Relaxed structures: Im-3m W(110) on C2/m ZnV2O6(201)

9 cells of W(110) on 2 of ZnV2O6(201), with [3-31] along [010]; the film is strained by +3.8% and −1.2% in the plane and −0.9% along its normal. The learned potential PET-MAD placed the film on the substrate, for up to three pairs of terminations. DFT then relaxed up to 6 Å on each side of the interface, with the rest of the substrate held and the rest of the film rigid, and the same atoms of each slab alone.

The interface (O84V28W54Zn14), relaxed in r2SCAN+rVV10:
180
Lattice="-6.9909 0 0 -1.7477 -9.3169 0 0 0 48" pbc="T T F"
O -6.991 -3.848 7.318
O -3.496 -3.848 7.318
O -6.988 -8.572 8.6
O -3.493 -8.572 8.6
V -6.992 -3.476 8.838
V -3.497 -3.476 8.838
O -6.989 -1.279 8.868
O -3.493 -1.279 8.868
O -5.243 -2.867 9.139
O -1.747 -2.867 9.139
V -5.24 -0.802 9.268
V -1.744 -0.802 9.268
Zn -6.986 -6.873 9.469
Zn -3.49 -6.873 9.469
O -6.992 -5.003 9.688
O -3.496 -5.003 9.688
O -5.24 -7.274 10.485
O -1.745 -7.274 10.485
O -5.238 -0.556 10.915
O -1.743 -0.556 10.915
O -6.991 -2.835 11.508
O -3.496 -2.835 11.508
O -5.244 -4.876 11.972
O -1.748 -4.876 11.972
V -5.241 -6.965 12.145
V -1.746 -6.965 12.145
V -6.993 -4.329 12.219
V -3.497 -4.329 12.219
Zn -6.982 -1.008 12.16
Zn -3.487 -1.008 12.16
O -6.99 -6.477 12.336
O -3.495 -6.477 12.336
O -5.242 -8.487 12.859
O -1.747 -8.487 12.859
O -5.243 -1.493 13.41
O -1.748 -1.493 13.41
O -6.991 -4.048 13.867
O -3.495 -4.048 13.867
O -5.243 -6.367 14.427
O -1.748 -6.367 14.427
O -6.991 -8.405 14.956
O -3.496 -8.405 14.956
Zn -5.243 -4.533 15.12
Zn -1.748 -4.533 15.12
V -5.243 -1.186 15.054
V -1.748 -1.186 15.054
V -5.243 -7.879 15.186
V -1.748 -7.879 15.186
O -6.991 -0.66 15.284
O -3.496 -0.66 15.284
O -5.243 -2.699 15.813
O -1.748 -2.699 15.813
O -6.991 -5.018 16.373
O -3.495 -5.018 16.373
O -5.243 -7.573 16.829
O -1.748 -7.573 16.829
O -5.243 -0.575 17.39
O -1.748 -0.575 17.39
O -6.991 -2.614 17.919
O -3.496 -2.614 17.919
V -6.991 -4.712 18.017
V -3.496 -4.712 18.017
Zn -6.991 -8.058 18.082
Zn -3.496 -8.058 18.082
V -5.243 -2.088 18.148
V -1.748 -2.088 18.148
O -5.243 -4.185 18.246
O -1.748 -4.185 18.246
O -6.991 -6.224 18.775
O -3.496 -6.224 18.775
O -5.243 -8.543 19.335
O -1.748 -8.543 19.335
O -5.243 -1.781 19.792
O -1.748 -1.781 19.792
O -6.991 -4.1 20.352
O -3.496 -4.1 20.352
O -5.243 -6.139 20.881
O -1.748 -6.139 20.881
V -5.243 -8.237 20.979
V -1.748 -8.237 20.979
Zn -6.991 -2.266 21.045
Zn -3.496 -2.266 21.045
V -6.991 -5.613 21.111
V -3.496 -5.613 21.111
O -6.991 -7.71 21.209
O -3.496 -7.71 21.209
O -6.991 -0.433 21.738
O -3.496 -0.433 21.738
O -5.243 -2.752 22.298
O -1.748 -2.752 22.298
O -6.978 -5.313 22.771
O -3.482 -5.297 22.761
O -1.759 -7.609 23.391
O -5.262 -7.595 23.471
Zn -5.139 -5.71 23.948
V -5.249 -2.33 23.887
V -1.754 -2.301 23.883
O -5.267 -0.349 23.884
O -1.758 -0.322 23.884
Zn -1.72 -5.732 24.029
V -5.271 -9.105 24.227
V -1.764 -9.091 24.173
O -3.512 -1.862 24.239
O -6.994 -1.98 24.268
O -5.183 -3.922 24.818
O -1.86 -3.862 24.808
O -3.422 -6.161 25.34
O -7.204 -6.358 25.405
O -5.314 -8.838 25.849
O -1.77 -8.784 25.787
O -1.781 -1.721 26.322
O -5.155 -1.907 26.531
V -1.749 -3.363 26.615
O -7.067 -4.056 26.732
V -5.276 -3.557 26.66
V -7.053 -6.043 27.021
V -3.486 -6.007 27.001
O -3.444 -3.987 27.14
Zn -3.785 -0.712 27.428
Zn -0.843 -0.166 27.419
O -5.262 -5.636 27.457
O -3.474 -7.589 27.715
O -1.763 -5.626 27.9
O -6.933 -7.508 28.167
O -5.525 -3.489 28.637
O -1.619 -2.91 28.554
W -2.68 -4.38 29.573
W -5.914 -8.451 29.718
W -3.416 -7.494 29.736
W -7.835 -6.396 29.724
W -5.23 -5.353 29.67
W -2.182 -1.201 29.684
W -4.706 -2.089 29.832
W -7.127 -3.234 29.889
W -6.676 -0.177 29.86
W -8.107 -7.907 31.948
W -5.573 -6.876 31.921
W -3.052 -5.851 31.897
W -7.508 -4.814 31.911
W -4.934 -3.788 31.938
W -2.459 -2.747 31.916
W -3.65 -8.953 31.97
W -6.922 -1.699 31.964
W -4.385 -0.645 31.993
W -5.273 -5.328 34.149
W -2.743 -4.297 34.148
W -5.866 -8.42 34.163
W -3.335 -7.392 34.155
W -7.81 -6.36 34.157
W -7.211 -3.265 34.161
W -4.687 -2.225 34.165
W -2.161 -1.189 34.166
W -6.638 -0.138 34.179
W -3.623 -8.947 36.372
W -8.089 -7.912 36.372
W -5.565 -6.876 36.372
W -3.04 -5.841 36.372
W -7.507 -4.806 36.372
W -4.982 -3.771 36.372
W -2.458 -2.736 36.372
W -6.924 -1.7 36.372
W -4.4 -0.665 36.372
W -5.857 -8.43 38.583
W -3.332 -7.395 38.583
W -7.799 -6.36 38.583
W -5.274 -5.324 38.583
W -2.75 -4.289 38.583
W -7.216 -3.254 38.583
W -4.692 -2.219 38.583
W -2.167 -1.183 38.583
W -6.634 -0.148 38.583
W -3.626 -8.947 40.708
W -8.092 -7.912 40.708
W -5.567 -6.877 40.708
W -3.043 -5.841 40.708
W -7.509 -4.806 40.708
W -4.985 -3.771 40.708
W -2.46 -2.736 40.708
W -6.927 -1.7 40.708
W -4.402 -0.665 40.708

The strained slab of Im-3m W(110) alone (W54), relaxed in r2SCAN+rVV10:
54
Lattice="-6.9909 0 0 -1.7477 -9.3169 0 0 0 24" pbc="T T F"
W -5.782 -8.464 6.535
W -3.257 -7.429 6.535
W -7.724 -6.394 6.535
W -5.199 -5.358 6.536
W -2.674 -4.323 6.535
W -7.141 -3.288 6.535
W -4.617 -2.252 6.535
W -2.091 -1.218 6.535
W -6.558 -0.182 6.535
W -3.549 -8.981 8.666
W -8.015 -7.946 8.666
W -5.49 -6.911 8.666
W -2.966 -5.876 8.666
W -7.433 -4.84 8.666
W -4.908 -3.805 8.666
W -2.384 -2.77 8.666
W -6.85 -1.735 8.666
W -4.325 -0.7 8.666
W -5.782 -8.464 10.901
W -3.257 -7.428 10.901
W -7.723 -6.393 10.901
W -5.199 -5.358 10.901
W -2.675 -4.323 10.901
W -7.141 -3.288 10.901
W -4.617 -2.252 10.901
W -2.092 -1.217 10.901
W -6.558 -0.182 10.901
W -3.548 -8.981 13.11
W -8.014 -7.946 13.11
W -5.49 -6.911 13.11
W -2.965 -5.876 13.11
W -7.432 -4.84 13.11
W -4.907 -3.805 13.11
W -2.383 -2.77 13.11
W -6.849 -1.735 13.11
W -4.325 -0.7 13.11
W -5.782 -8.464 15.321
W -3.258 -7.429 15.321
W -7.724 -6.394 15.321
W -5.2 -5.359 15.321
W -2.675 -4.323 15.321
W -7.142 -3.288 15.321
W -4.617 -2.253 15.321
W -2.093 -1.218 15.321
W -6.559 -0.182 15.321
W -3.551 -8.981 17.446
W -8.017 -7.946 17.446
W -5.493 -6.911 17.446
W -2.968 -5.876 17.446
W -7.435 -4.84 17.446
W -4.91 -3.805 17.446
W -2.386 -2.77 17.446
W -6.852 -1.735 17.446
W -4.328 -0.7 17.446
